Relaxed structures from a DFT study of tBuNH2 adsorbed on hydroxylated anatase TiO2(001), with 4.7 terminal OH per nm²

They can include metastable forms and reference structures, such as a clean host or a free molecule. Learned potentials proposed many of the starting structures, and made any amorphous part.

A slab (C4H23NO78Ti36), relaxed in r2SCAN+rVV10 with the first 63 atoms held:
142
Lattice="11.3252 0 0 0 11.3252 0 0 0 33" pbc="T T F"
H 8.209 0.358 5
H 1.219 0.565 5.51
H 5.074 3.08 5.616
O 7.602 0.597 5.709
H 11.316 2.146 5.725
O 0.296 0.587 5.818
O 3.492 0.589 5.821
H 3.692 1.567 5.768
H 7.426 2.144 5.76
O 11.254 3.138 5.788
O 4.137 3.077 5.883
O 7.269 3.125 5.881
O 0.017 5.879 6.621
O 3.733 5.895 6.627
O 7.56 5.909 6.598
O 11.28 9.149 6.622
O 3.805 9.166 6.598
O 7.571 9.197 6.658
Ti 11.31 4.165 7.205
Ti 3.755 10.856 7.22
Ti 7.536 10.867 7.233
Ti 3.772 4.221 7.28
Ti 7.527 4.213 7.252
Ti 11.322 10.812 7.269
Ti -0.001 7.499 7.414
Ti 3.772 7.538 7.405
Ti 7.549 7.511 7.417
O 9.453 11.131 7.65
O 5.666 11.151 7.643
O 1.909 3.917 7.657
O 9.411 4.004 7.693
O 5.644 4.198 7.778
O 5.663 7.532 7.775
O 9.434 7.519 7.785
O 1.884 7.566 7.78
O 1.871 10.9 7.752
O 3.765 3.738 9.233
O 7.541 3.722 9.218
O 11.323 3.737 9.187
O 7.551 11.246 9.197
O 11.315 11.25 9.237
O 3.781 11.277 9.204
O 3.774 7.502 9.328
O 7.546 7.479 9.333
O 11.324 7.494 9.337
Ti 1.874 3.714 9.639
Ti 9.431 3.734 9.633
Ti 5.655 11.305 9.639
Ti 9.438 11.298 9.65
Ti 5.659 3.75 9.663
Ti 1.887 7.501 9.727
Ti 5.658 7.518 9.728
Ti 9.437 7.51 9.728
Ti 1.89 11.271 9.658
O 1.877 1.839 10.058
O 5.665 1.846 10.059
O 9.434 1.844 10.06
O 1.883 5.615 10.093
O 5.657 5.631 10.125
O 9.435 5.617 10.103
O 1.894 9.389 10.119
O 5.66 9.404 10.093
O 9.427 9.398 10.096
O 5.638 11.284 11.608
O 9.455 11.296 11.642
O 1.912 3.722 11.659
O 5.662 3.721 11.696
O 9.37 3.723 11.658
O 1.875 7.51 11.672
O 5.659 7.522 11.698
O 9.453 7.503 11.699
O 1.875 11.297 11.664
Ti 1.855 9.414 12.049
Ti 5.67 9.41 12.031
Ti 5.639 1.828 12.078
Ti 1.881 1.868 12.093
Ti 9.409 1.867 12.079
Ti 1.884 5.612 12.085
Ti 5.666 5.592 12.119
Ti 9.419 5.59 12.117
Ti 9.49 9.412 12.051
O 3.774 9.412 12.439
O 7.565 9.411 12.427
O 3.754 1.817 12.535
O 7.528 1.773 12.485
O 11.305 1.872 12.498
O 11.318 5.535 12.501
O 3.783 5.635 12.521
O 0.013 9.395 12.461
O 7.529 5.654 12.563
O 5.656 1.479 13.996
O 1.894 5.984 13.976
O 1.883 9.383 14.011
O 9.461 9.418 14.006
O 5.674 9.468 13.993
O 1.87 1.818 14.099
O 9.38 1.829 14.068
O 9.435 5.677 14.072
O 5.628 5.768 14.123
Ti 3.797 9.425 14.335
Ti 7.582 9.397 14.326
Ti 3.77 1.434 14.518
Ti 7.536 1.399 14.458
Ti 11.307 1.56 14.457
Ti 11.323 5.952 14.468
Ti 3.767 6.088 14.475
Ti 0.035 9.385 14.476
Ti 7.554 6.027 14.561
O 11.225 11.216 14.877
O 11.193 7.636 14.973
O 3.787 7.775 15.121
O 7.568 7.75 15.1
O 3.682 11.064 15.146
O 7.618 11.064 15.11
O 4.037 2.478 15.932
O 7.233 2.492 15.922
O 0.346 4.993 15.947
O 3.387 4.969 15.895
H 3.837 3.458 15.99
O 7.577 5.061 16.035
O 11.165 2.492 16.079
H 0.16 4.019 16.083
H 7.528 4.07 16.073
H 2.428 4.935 16.087
H 6.302 2.473 16.208
H 10.341 2.394 16.57
H 1.452 8.624 16.601
N 0.853 9.448 16.576
H 1.469 10.26 16.584
H 9.721 8.261 17.02
H 9.813 10.776 17.019
H 11.164 0.301 17.786
H 11.016 7.313 17.75
C 10.443 8.238 17.839
C 0.024 9.463 17.828
C 10.522 10.744 17.848
H 9.889 8.209 18.779
H 9.959 10.794 18.781
H 1.582 8.523 19.015
C 0.974 9.431 19.025
H 1.642 10.296 19.018
H 0.409 9.446 19.958

A slab (C4H23NO78Ti36), relaxed in r2SCAN+rVV10 with the first 63 atoms held:
142
Lattice="11.3252 0 0 0 11.3252 0 0 0 33" pbc="T T F"
H 8.209 0.358 5
H 1.219 0.565 5.51
H 5.074 3.08 5.616
O 7.602 0.597 5.709
H 11.316 2.146 5.725
O 0.296 0.587 5.818
O 3.492 0.589 5.821
H 3.692 1.567 5.768
H 7.426 2.144 5.76
O 11.254 3.138 5.788
O 4.137 3.077 5.883
O 7.269 3.125 5.881
O 0.017 5.879 6.621
O 3.733 5.895 6.627
O 7.56 5.909 6.598
O 11.28 9.149 6.622
O 3.805 9.166 6.598
O 7.571 9.197 6.658
Ti 11.31 4.165 7.205
Ti 3.755 10.856 7.22
Ti 7.536 10.867 7.233
Ti 3.772 4.221 7.28
Ti 7.527 4.213 7.252
Ti 11.322 10.812 7.269
Ti -0.001 7.499 7.414
Ti 3.772 7.538 7.405
Ti 7.549 7.511 7.417
O 9.453 11.131 7.65
O 5.666 11.151 7.643
O 1.909 3.917 7.657
O 9.411 4.004 7.693
O 5.644 4.198 7.778
O 5.663 7.532 7.775
O 9.434 7.519 7.785
O 1.884 7.566 7.78
O 1.871 10.9 7.752
O 3.765 3.738 9.233
O 7.541 3.722 9.218
O 11.323 3.737 9.187
O 7.551 11.246 9.197
O 11.315 11.25 9.237
O 3.781 11.277 9.204
O 3.774 7.502 9.328
O 7.546 7.479 9.333
O 11.324 7.494 9.337
Ti 1.874 3.714 9.639
Ti 9.431 3.734 9.633
Ti 5.655 11.305 9.639
Ti 9.438 11.298 9.65
Ti 5.659 3.75 9.663
Ti 1.887 7.501 9.727
Ti 5.658 7.518 9.728
Ti 9.437 7.51 9.728
Ti 1.89 11.271 9.658
O 1.877 1.839 10.058
O 5.665 1.846 10.059
O 9.434 1.844 10.06
O 1.883 5.615 10.093
O 5.657 5.631 10.125
O 9.435 5.617 10.103
O 1.894 9.389 10.119
O 5.66 9.404 10.093
O 9.427 9.398 10.096
O 5.638 11.285 11.609
O 9.46 11.296 11.643
O 1.904 3.722 11.661
O 5.66 3.721 11.696
O 9.375 3.723 11.659
O 1.881 7.51 11.668
O 5.657 7.521 11.698
O 9.452 7.502 11.698
O 1.872 11.297 11.664
Ti 1.858 9.414 12.049
Ti 5.676 9.41 12.03
Ti 5.637 1.828 12.078
Ti 1.876 1.867 12.095
Ti 9.409 1.866 12.079
Ti 1.882 5.615 12.084
Ti 5.663 5.593 12.12
Ti 9.417 5.59 12.116
Ti 9.497 9.411 12.054
O 3.779 9.413 12.435
O 7.569 9.411 12.424
O 3.75 1.82 12.536
O 7.529 1.774 12.485
O 11.303 1.864 12.505
O 11.317 5.543 12.505
O 3.778 5.628 12.526
O 0.019 9.381 12.471
O 7.526 5.649 12.563
O 5.654 1.484 13.996
O 1.888 6.023 13.974
O 1.891 9.374 14.004
O 9.465 9.414 13.998
O 5.679 9.469 13.991
O 1.864 1.803 14.104
O 9.379 1.829 14.071
O 9.433 5.689 14.07
O 5.624 5.78 14.122
Ti 3.808 9.428 14.332
Ti 7.594 9.399 14.325
Ti 3.768 1.435 14.517
Ti 7.534 1.401 14.458
Ti 11.301 1.544 14.465
Ti 11.319 5.965 14.468
Ti 3.761 6.098 14.476
Ti 0.051 9.37 14.492
Ti 7.55 6.032 14.56
O 11.207 11.2 14.898
O 11.165 7.64 15.029
O 3.79 7.784 15.131
O 7.567 7.753 15.101
O 3.683 11.065 15.144
O 7.616 11.067 15.106
O 4.03 2.481 15.931
O 7.232 2.493 15.924
O 0.345 4.966 15.915
O 3.373 4.971 15.885
H 3.83 3.46 15.987
O 7.574 5.062 16.03
O 11.165 2.471 16.092
H 0.154 3.994 16.061
H 7.525 4.07 16.068
H 2.414 4.934 16.073
H 6.302 2.474 16.212
H 1.705 8.757 16.534
N 0.982 9.473 16.536
H 1.458 10.372 16.524
H 10.339 2.389 16.581
H 9.602 9.01 16.784
H 9.964 10.725 17.084
H 11.196 7.211 17.502
C 10.042 9.717 17.494
C 0.166 9.342 17.795
C 0.248 7.894 18.263
H 9.45 9.671 18.409
H 1.281 7.618 18.496
H 0.703 11.322 18.503
C 0.751 10.284 18.844
H 1.794 10.036 19.052
H 10.978 7.763 19.167
H 0.191 10.209 19.778

A slab (C4H23NO78Ti36), relaxed in r2SCAN+rVV10 with the first 63 atoms held:
142
Lattice="11.3252 0 0 0 11.3252 0 0 0 33" pbc="T T F"
H 8.209 0.358 5
H 1.219 0.565 5.51
H 5.074 3.08 5.616
O 7.602 0.597 5.709
H 11.316 2.146 5.725
O 0.296 0.587 5.818
O 3.492 0.589 5.821
H 3.692 1.567 5.768
H 7.426 2.144 5.76
O 11.254 3.138 5.788
O 4.137 3.077 5.883
O 7.269 3.125 5.881
O 0.017 5.879 6.621
O 3.733 5.895 6.627
O 7.56 5.909 6.598
O 11.28 9.149 6.622
O 3.805 9.166 6.598
O 7.571 9.197 6.658
Ti 11.31 4.165 7.205
Ti 3.755 10.856 7.22
Ti 7.536 10.867 7.233
Ti 3.772 4.221 7.28
Ti 7.527 4.213 7.252
Ti 11.322 10.812 7.269
Ti -0.001 7.499 7.414
Ti 3.772 7.538 7.405
Ti 7.549 7.511 7.417
O 9.453 11.131 7.65
O 5.666 11.151 7.643
O 1.909 3.917 7.657
O 9.411 4.004 7.693
O 5.644 4.198 7.778
O 5.663 7.532 7.775
O 9.434 7.519 7.785
O 1.884 7.566 7.78
O 1.871 10.9 7.752
O 3.765 3.738 9.233
O 7.541 3.722 9.218
O 11.323 3.737 9.187
O 7.551 11.246 9.197
O 11.315 11.25 9.237
O 3.781 11.277 9.204
O 3.774 7.502 9.328
O 7.546 7.479 9.333
O 11.324 7.494 9.337
Ti 1.874 3.714 9.639
Ti 9.431 3.734 9.633
Ti 5.655 11.305 9.639
Ti 9.438 11.298 9.65
Ti 5.659 3.75 9.663
Ti 1.887 7.501 9.727
Ti 5.658 7.518 9.728
Ti 9.437 7.51 9.728
Ti 1.89 11.271 9.658
O 1.877 1.839 10.058
O 5.665 1.846 10.059
O 9.434 1.844 10.06
O 1.883 5.615 10.093
O 5.657 5.631 10.125
O 9.435 5.617 10.103
O 1.894 9.389 10.119
O 5.66 9.404 10.093
O 9.427 9.398 10.096
O 5.635 11.284 11.608
O 9.45 11.296 11.639
O 1.928 3.722 11.651
O 5.672 3.721 11.695
O 9.382 3.723 11.664
O 1.866 7.509 11.682
O 5.661 7.524 11.697
O 9.446 7.505 11.695
O 1.869 11.298 11.666
Ti 5.642 9.41 12.031
Ti 9.465 9.412 12.039
Ti 5.65 1.829 12.076
Ti 1.897 1.87 12.089
Ti 9.423 1.865 12.08
Ti 1.899 5.606 12.086
Ti 5.677 5.593 12.117
Ti 9.438 5.593 12.12
Ti 1.827 9.413 12.059
O 3.748 9.413 12.443
O 7.541 9.414 12.424
O 3.768 1.812 12.529
O 7.542 1.774 12.485
O 11.319 1.873 12.497
O 0.006 5.535 12.5
O 3.803 5.649 12.51
O 11.309 9.399 12.456
O 7.544 5.652 12.568
O 5.673 1.489 13.995
O 1.923 5.876 13.986
O 1.85 9.397 14.031
O 9.433 9.413 13.994
O 5.649 9.466 13.994
O 9.398 1.785 14.067
O 1.893 1.89 14.1
O 9.455 5.726 14.074
O 5.647 5.76 14.123
Ti 3.739 9.431 14.338
Ti 7.527 9.395 14.321
Ti 7.55 1.387 14.452
Ti 3.787 1.454 14.521
Ti 0.024 1.578 14.453
Ti 0.034 5.939 14.478
Ti 3.79 6.076 14.481
Ti 11.283 9.394 14.473
Ti 7.571 6.034 14.557
O 0.057 11.229 14.856
O 0.026 7.63 14.951
O 3.788 7.764 15.092
O 7.575 7.759 15.114
O 3.697 11.086 15.124
O 7.625 11.05 15.121
O 4.075 2.489 15.939
O 7.272 2.486 15.917
O 3.459 4.988 15.941
H 3.886 3.47 16.009
O 0.319 5.009 15.985
O 7.608 5.057 16.023
O 11.112 2.501 16.073
H 0.163 4.031 16.107
H 7.556 4.066 16.059
H 6.342 2.472 16.207
H 2.513 4.971 16.176
H 10.22 2.519 16.438
N 10.539 9.464 16.595
H 9.944 10.29 16.63
H 9.925 8.652 16.653
H 1.634 8.175 16.936
H 1.664 10.686 16.887
H 0.408 0.298 17.697
H 0.336 7.3 17.748
C 0.955 8.199 17.79
C 0.108 9.467 17.802
C 0.997 10.704 17.75
H 1.555 8.16 18.7
H 1.61 10.746 18.651
C 10.547 9.499 19.047
H 9.896 8.623 19.086
H 9.923 10.396 19.059
H 11.161 9.504 19.949

A slab (C4H23NO78Ti36), relaxed in r2SCAN+rVV10 with the first 63 atoms held:
142
Lattice="11.3252 0 0 0 11.3252 0 0 0 33" pbc="T T F"
H 8.209 0.358 5
H 1.219 0.565 5.51
H 5.074 3.08 5.616
O 7.602 0.597 5.709
H 11.316 2.146 5.725
O 0.296 0.587 5.818
O 3.492 0.589 5.821
H 3.692 1.567 5.768
H 7.426 2.144 5.76
O 11.254 3.138 5.788
O 4.137 3.077 5.883
O 7.269 3.125 5.881
O 0.017 5.879 6.621
O 3.733 5.895 6.627
O 7.56 5.909 6.598
O 11.28 9.149 6.622
O 3.805 9.166 6.598
O 7.571 9.197 6.658
Ti 11.31 4.165 7.205
Ti 3.755 10.856 7.22
Ti 7.536 10.867 7.233
Ti 3.772 4.221 7.28
Ti 7.527 4.213 7.252
Ti 11.322 10.812 7.269
Ti -0.001 7.499 7.414
Ti 3.772 7.538 7.405
Ti 7.549 7.511 7.417
O 9.453 11.131 7.65
O 5.666 11.151 7.643
O 1.909 3.917 7.657
O 9.411 4.004 7.693
O 5.644 4.198 7.778
O 5.663 7.532 7.775
O 9.434 7.519 7.785
O 1.884 7.566 7.78
O 1.871 10.9 7.752
O 3.765 3.738 9.233
O 7.541 3.722 9.218
O 11.323 3.737 9.187
O 7.551 11.246 9.197
O 11.315 11.25 9.237
O 3.781 11.277 9.204
O 3.774 7.502 9.328
O 7.546 7.479 9.333
O 11.324 7.494 9.337
Ti 1.874 3.714 9.639
Ti 9.431 3.734 9.633
Ti 5.655 11.305 9.639
Ti 9.438 11.298 9.65
Ti 5.659 3.75 9.663
Ti 1.887 7.501 9.727
Ti 5.658 7.518 9.728
Ti 9.437 7.51 9.728
Ti 1.89 11.271 9.658
O 1.877 1.839 10.058
O 5.665 1.846 10.059
O 9.434 1.844 10.06
O 1.883 5.615 10.093
O 5.657 5.631 10.125
O 9.435 5.617 10.103
O 1.894 9.389 10.119
O 5.66 9.404 10.093
O 9.427 9.398 10.096
O 5.654 11.286 11.607
O 9.439 11.296 11.633
O 1.887 3.724 11.676
O 5.669 3.726 11.691
O 9.41 3.728 11.679
O 1.867 7.511 11.67
O 5.662 7.517 11.699
O 9.444 7.51 11.69
O 1.88 11.29 11.65
Ti 1.87 9.41 12.042
Ti 5.661 9.412 12.029
Ti 9.444 9.415 12.034
Ti 5.663 1.835 12.071
Ti 1.863 1.851 12.109
Ti 9.442 1.862 12.094
Ti 1.868 5.607 12.094
Ti 5.672 5.592 12.122
Ti 9.433 5.599 12.127
O 3.769 9.412 12.432
O 7.549 9.412 12.424
O 11.321 9.425 12.447
O 3.776 1.839 12.516
O 7.544 1.819 12.512
O 11.31 1.863 12.533
O 3.777 5.631 12.528
O 11.318 5.591 12.545
O 7.539 5.633 12.579
O 5.663 1.436 13.986
O 1.892 6.029 13.991
O 1.887 9.37 13.997
O 5.657 9.449 13.978
O 9.434 9.413 13.985
O 1.906 1.58 14.052
O 9.396 1.612 14.072
O 5.63 5.75 14.124
O 9.449 5.852 14.077
Ti 3.771 9.389 14.343
Ti 7.549 9.385 14.343
Ti 11.32 9.401 14.388
Ti 3.79 1.358 14.455
Ti 7.545 1.356 14.472
Ti 11.3 1.401 14.547
Ti 0.007 6.074 14.526
Ti 3.77 6.07 14.467
Ti 7.557 6.041 14.566
O 3.822 7.746 15.123
O 7.518 7.756 15.133
O 11.304 7.766 15.184
O 0.035 11.008 15.228
O 3.723 11.027 15.172
O 7.561 11.023 15.152
O 0.04 2.443 15.898
O 3.971 2.414 15.932
O 7.224 2.489 15.895
H 3.795 3.407 15.921
H 0.11 3.952 15.91
O 3.376 4.899 15.862
O 0.257 4.96 15.887
H 2.415 4.896 16.035
O 7.615 5.045 16.017
H 6.283 2.503 16.14
H 7.585 4.054 16.054
H 1.094 1.783 16.869
H 2.769 1.686 17.025
H 1.831 0.343 17.351
N 1.882 1.355 17.457
H 1.036 3.746 18.279
H 2.797 3.659 18.466
H 10.932 1.718 18.796
C 1.767 1.795 18.888
C 1.844 3.317 18.875
H 3.884 1.506 19.247
H 0.356 0.22 19.377
C 0.419 1.31 19.401
H 2.887 0.092 19.634
C 2.926 1.183 19.661
H 1.757 3.696 19.893
H 0.278 1.634 20.432
H 2.883 1.497 20.704

A slab (C4H23NO78Ti36), relaxed in r2SCAN+rVV10 with the first 63 atoms held:
142
Lattice="11.3252 0 0 0 11.3252 0 0 0 33" pbc="T T F"
H 8.209 0.358 5
H 1.219 0.565 5.51
H 5.074 3.08 5.616
O 7.602 0.597 5.709
H 11.316 2.146 5.725
O 0.296 0.587 5.818
O 3.492 0.589 5.821
H 3.692 1.567 5.768
H 7.426 2.144 5.76
O 11.254 3.138 5.788
O 4.137 3.077 5.883
O 7.269 3.125 5.881
O 0.017 5.879 6.621
O 3.733 5.895 6.627
O 7.56 5.909 6.598
O 11.28 9.149 6.622
O 3.805 9.166 6.598
O 7.571 9.197 6.658
Ti 11.31 4.165 7.205
Ti 3.755 10.856 7.22
Ti 7.536 10.867 7.233
Ti 3.772 4.221 7.28
Ti 7.527 4.213 7.252
Ti 11.322 10.812 7.269
Ti -0.001 7.499 7.414
Ti 3.772 7.538 7.405
Ti 7.549 7.511 7.417
O 9.453 11.131 7.65
O 5.666 11.151 7.643
O 1.909 3.917 7.657
O 9.411 4.004 7.693
O 5.644 4.198 7.778
O 5.663 7.532 7.775
O 9.434 7.519 7.785
O 1.884 7.566 7.78
O 1.871 10.9 7.752
O 3.765 3.738 9.233
O 7.541 3.722 9.218
O 11.323 3.737 9.187
O 7.551 11.246 9.197
O 11.315 11.25 9.237
O 3.781 11.277 9.204
O 3.774 7.502 9.328
O 7.546 7.479 9.333
O 11.324 7.494 9.337
Ti 1.874 3.714 9.639
Ti 9.431 3.734 9.633
Ti 5.655 11.305 9.639
Ti 9.438 11.298 9.65
Ti 5.659 3.75 9.663
Ti 1.887 7.501 9.727
Ti 5.658 7.518 9.728
Ti 9.437 7.51 9.728
Ti 1.89 11.271 9.658
O 1.877 1.839 10.058
O 5.665 1.846 10.059
O 9.434 1.844 10.06
O 1.883 5.615 10.093
O 5.657 5.631 10.125
O 9.435 5.617 10.103
O 1.894 9.389 10.119
O 5.66 9.404 10.093
O 9.427 9.398 10.096
O 5.639 11.282 11.596
O 9.442 11.299 11.638
O 1.875 3.726 11.674
O 5.675 3.726 11.692
O 9.416 3.729 11.681
O 1.871 7.511 11.676
O 5.659 7.517 11.698
O 9.443 7.51 11.688
O 1.889 11.294 11.651
Ti 1.874 9.412 12.044
Ti 5.654 9.409 12.03
Ti 9.446 9.416 12.032
Ti 5.644 1.827 12.063
Ti 1.874 1.852 12.111
Ti 9.449 1.865 12.103
Ti 1.871 5.605 12.098
Ti 5.664 5.589 12.119
Ti 9.441 5.601 12.125
O 3.768 9.421 12.437
O 7.546 9.426 12.419
O 11.323 9.438 12.441
O 7.543 1.812 12.5
O 3.774 1.868 12.524
O 11.312 1.857 12.547
O 3.778 5.632 12.529
O 11.318 5.609 12.548
O 7.541 5.643 12.574
O 5.663 1.339 13.944
O 1.892 5.98 14.009
O 1.882 9.381 13.999
O 5.663 9.423 13.98
O 9.431 9.371 13.975
O 1.914 1.585 14.058
O 9.382 1.65 14.096
O 5.637 5.742 14.123
O 9.446 5.843 14.082
Ti 7.549 9.372 14.333
Ti 7.525 1.328 14.428
Ti 3.769 9.396 14.354
Ti 11.319 9.412 14.382
Ti 3.788 1.364 14.489
Ti 7.557 6.042 14.544
Ti 0.01 6.086 14.535
Ti 3.772 6.066 14.483
Ti 0.007 1.416 14.554
O 3.812 7.738 15.123
O 7.528 7.738 15.134
O 7.597 11.011 15.142
O 11.304 7.768 15.18
O 3.752 11.014 15.172
O 11.29 11.014 15.205
O 0.016 2.507 15.864
O 4.144 2.464 15.858
O 7.079 2.451 15.87
H 3.88 3.429 15.932
H 0.21 4 15.887
H 7.316 4.059 15.92
O 3.433 4.926 15.909
O 0.217 5.016 15.946
H 6.11 2.432 16.035
O 7.592 5.006 16.003
H 2.495 4.928 16.167
H 10.114 2.855 16.758
H 8.434 2.795 17.021
N 9.327 3.096 17.441
H 9.287 4.112 17.528
H 10.388 0.663 17.714
H 8.64 0.578 17.995
C 9.592 0.9 18.424
H 0.388 2.636 18.556
C 9.573 2.391 18.744
H 9.764 0.331 19.337
H 7.473 2.432 19.28
C 10.92 2.867 19.269
H 10.915 3.945 19.447
C 8.435 2.746 19.69
H 8.398 3.821 19.879
H 11.145 2.369 20.213
H 8.577 2.239 20.645

A slab (C4H23NO78Ti36), relaxed in r2SCAN+rVV10 with the first 63 atoms held:
142
Lattice="11.3252 0 0 0 11.3252 0 0 0 33" pbc="T T F"
H 8.209 0.358 5
H 1.219 0.565 5.51
H 5.074 3.08 5.616
O 7.602 0.597 5.709
H 11.316 2.146 5.725
O 0.296 0.587 5.818
O 3.492 0.589 5.821
H 3.692 1.567 5.768
H 7.426 2.144 5.76
O 11.254 3.138 5.788
O 4.137 3.077 5.883
O 7.269 3.125 5.881
O 0.017 5.879 6.621
O 3.733 5.895 6.627
O 7.56 5.909 6.598
O 11.28 9.149 6.622
O 3.805 9.166 6.598
O 7.571 9.197 6.658
Ti 11.31 4.165 7.205
Ti 3.755 10.856 7.22
Ti 7.536 10.867 7.233
Ti 3.772 4.221 7.28
Ti 7.527 4.213 7.252
Ti 11.322 10.812 7.269
Ti -0.001 7.499 7.414
Ti 3.772 7.538 7.405
Ti 7.549 7.511 7.417
O 9.453 11.131 7.65
O 5.666 11.151 7.643
O 1.909 3.917 7.657
O 9.411 4.004 7.693
O 5.644 4.198 7.778
O 5.663 7.532 7.775
O 9.434 7.519 7.785
O 1.884 7.566 7.78
O 1.871 10.9 7.752
O 3.765 3.738 9.233
O 7.541 3.722 9.218
O 11.323 3.737 9.187
O 7.551 11.246 9.197
O 11.315 11.25 9.237
O 3.781 11.277 9.204
O 3.774 7.502 9.328
O 7.546 7.479 9.333
O 11.324 7.494 9.337
Ti 1.874 3.714 9.639
Ti 9.431 3.734 9.633
Ti 5.655 11.305 9.639
Ti 9.438 11.298 9.65
Ti 5.659 3.75 9.663
Ti 1.887 7.501 9.727
Ti 5.658 7.518 9.728
Ti 9.437 7.51 9.728
Ti 1.89 11.271 9.658
O 1.877 1.839 10.058
O 5.665 1.846 10.059
O 9.434 1.844 10.06
O 1.883 5.615 10.093
O 5.657 5.631 10.125
O 9.435 5.617 10.103
O 1.894 9.389 10.119
O 5.66 9.404 10.093
O 9.427 9.398 10.096
O 5.637 11.291 11.61
O 9.435 11.289 11.633
O 1.811 3.721 11.65
O 5.709 3.72 11.681
O 9.429 3.722 11.682
O 1.907 7.507 11.687
O 5.649 7.516 11.705
O 9.431 7.515 11.685
O 1.91 11.298 11.665
Ti 5.63 9.409 12.04
Ti 9.447 9.412 12.029
Ti 5.652 1.833 12.071
Ti 1.872 1.868 12.088
Ti 9.425 1.86 12.085
Ti 1.862 5.602 12.091
Ti 5.671 5.585 12.116
Ti 9.43 5.605 12.12
Ti 1.947 9.41 12.06
O 0.021 9.395 12.43
O 7.55 9.409 12.425
O 7.555 1.787 12.498
O 11.302 1.766 12.529
O 3.752 1.909 12.496
O 3.772 5.559 12.488
O 11.301 5.638 12.523
O 3.79 9.419 12.47
O 7.543 5.648 12.565
O 5.664 1.516 13.973
O 1.87 5.828 14.001
O 1.913 9.41 14.026
O 9.449 9.419 13.987
O 5.666 9.503 13.998
O 9.408 1.715 14.098
O 1.85 1.885 14.09
O 5.641 5.676 14.109
O 9.44 5.85 14.076
Ti 0.035 9.409 14.323
Ti 7.572 9.403 14.324
Ti 3.763 5.959 14.441
Ti 7.536 1.392 14.463
Ti 0.006 1.461 14.496
Ti 3.767 1.561 14.476
Ti -0.001 6.071 14.52
Ti 3.819 9.445 14.484
Ti 7.548 6.044 14.553
O 3.75 7.641 14.893
O 3.614 11.215 14.973
O 0.016 7.778 15.119
O 7.474 7.77 15.117
O 0.016 11.11 15.067
O 7.566 11.054 15.137
O 7.203 2.501 15.903
O 4.118 2.516 15.958
O 11.215 2.503 16.036
H 0.08 4.071 16.041
O 3.437 4.984 16
O 0.173 5.062 15.969
O 7.61 5.063 16.015
H 6.249 2.536 16.118
H 3.894 3.485 16.076
H 7.543 4.073 16.058
H 2.503 4.99 16.266
H 10.453 2.346 16.606
H 5.269 8.614 16.583
N 4.647 9.421 16.579
H 5.239 10.25 16.61
H 2.248 8.129 16.984
H 2.208 10.638 17.053
H 3.574 7.226 17.721
H 3.524 0.221 17.797
C 2.959 8.124 17.812
C 3.814 9.386 17.827
C 2.933 10.63 17.869
H 2.395 8.06 18.743
H 2.386 10.649 18.812
H 5.411 8.491 18.998
C 4.76 9.369 19.027
H 5.386 10.264 19.043
H 4.192 9.338 19.958
